Relaxed structures: I4/mmm In(101) on P-3m1 SiTe2(10-10)

8 cells of In(101) on 3 of SiTe2(10-10), with [010] along [0001]; the film is strained by +2.5% and −1.5% in the plane and −0.6% along its normal. The learned potential PET-MAD placed the film on the substrate, for up to three pairs of terminations. DFT then relaxed up to 6 Å on each side of the interface, with the rest of the substrate held and the rest of the film rigid, and the same atoms of each slab alone.

The interface (In40Si12Te24), relaxed in r2SCAN+rVV10:
76
Lattice="0 6.7827 0 -11.3577 0 0 0 0 40.32" pbc="T T F"
Te -8.333 1.323 7.236
Te -4.547 1.323 7.236
Te -0.761 1.323 7.236
Si -10.223 0.646 8.765
Si -6.437 0.646 8.765
Si -2.651 0.646 8.765
Te -10.915 5.193 9.704
Te -7.129 5.193 9.704
Te -3.343 5.193 9.704
Te -9.593 1.764 10.964
Te -5.807 1.764 10.964
Te -2.021 1.764 10.964
Si -11.3 6.726 11.996
Si -7.514 6.726 11.996
Si -3.728 6.726 11.996
Te -9.465 5.172 13.077
Te -5.679 5.172 13.077
Te -1.893 5.172 13.077
Te -7.572 1.61 14.17
Te -3.786 1.61 14.17
Te 0 1.61 14.17
Si -1.875 6.759 15.145
Si -5.651 0.011 15.178
Si -9.441 6.766 15.152
Te -11.348 5.241 16.508
Te -7.565 5.298 16.623
Te -3.748 5.32 16.62
Te -5.707 1.989 17.598
Te -9.559 1.902 17.886
Te -1.871 1.871 18.045
Si -0.015 0.19 18.367
Si -7.553 0.391 18.353
Si -3.906 0.359 18.426
Te -11.293 5.568 20.486
Te -3.755 3.737 20.697
In -7.345 0.239 20.965
In -4.187 6.556 20.998
Te -7.687 3.209 21.069
In -1.689 0.291 22.479
In -1.506 3.358 22.512
In -5.181 2.102 22.695
In -9.877 2.738 22.92
In -9.565 6.454 22.855
In -6.311 5.127 22.975
In -2.567 5.259 24.917
In -5.248 0.216 25.276
In -2.602 1.937 25.267
In -11.275 0.232 25.36
In -8.142 1.609 25.369
In -5.306 3.608 25.438
In -8.408 5.013 25.386
In -11.263 3.589 25.513
In -7.61 0.145 28.068
In -1.931 0.145 28.068
In -10.449 1.841 28.068
In -4.77 1.841 28.068
In -7.61 3.537 28.068
In -1.931 3.537 28.068
In -10.449 5.232 28.068
In -4.77 5.232 28.068
In -9.483 0.137 30.677
In -3.804 0.137 30.677
In -6.644 1.833 30.677
In -0.965 1.833 30.677
In -9.483 3.528 30.677
In -3.804 3.528 30.677
In -6.644 5.224 30.677
In -0.965 5.224 30.677
In -5.69 0.141 33.372
In -0.011 0.141 33.372
In -8.53 1.836 33.372
In -2.851 1.836 33.372
In -5.69 3.532 33.372
In -0.011 3.532 33.372
In -8.53 5.228 33.372
In -2.851 5.228 33.372

The strained slab of I4/mmm In(101) alone (In40), relaxed in r2SCAN+rVV10:
40
Lattice="0 6.7827 0 -11.3577 0 0 0 0 24" pbc="T T F"
In -9.428 0.206 6.654
In -3.753 0.217 6.652
In -6.593 1.907 6.651
In -0.908 1.907 6.652
In -9.431 3.602 6.654
In -3.749 3.605 6.657
In -6.587 5.296 6.656
In -0.914 5.301 6.655
In -11.327 0.214 9.37
In -5.652 0.214 9.37
In -8.492 1.909 9.37
In -2.809 1.909 9.371
In -11.331 3.608 9.37
In -5.649 3.6 9.371
In -8.487 5.298 9.371
In -2.814 5.305 9.371
In -7.643 0.222 11.989
In -1.964 0.222 11.989
In -10.482 1.918 11.989
In -4.804 1.918 11.989
In -7.643 3.613 11.989
In -1.964 3.613 11.989
In -10.482 5.309 11.989
In -4.804 5.309 11.989
In -9.516 0.213 14.598
In -3.837 0.213 14.598
In -6.677 1.909 14.598
In -0.998 1.909 14.598
In -9.516 3.605 14.598
In -3.837 3.605 14.598
In -6.677 5.3 14.598
In -0.998 5.3 14.598
In -5.724 0.217 17.292
In -0.045 0.217 17.292
In -8.563 1.913 17.292
In -2.884 1.913 17.292
In -5.724 3.608 17.292
In -0.045 3.608 17.292
In -8.563 5.304 17.292
In -2.884 5.304 17.292
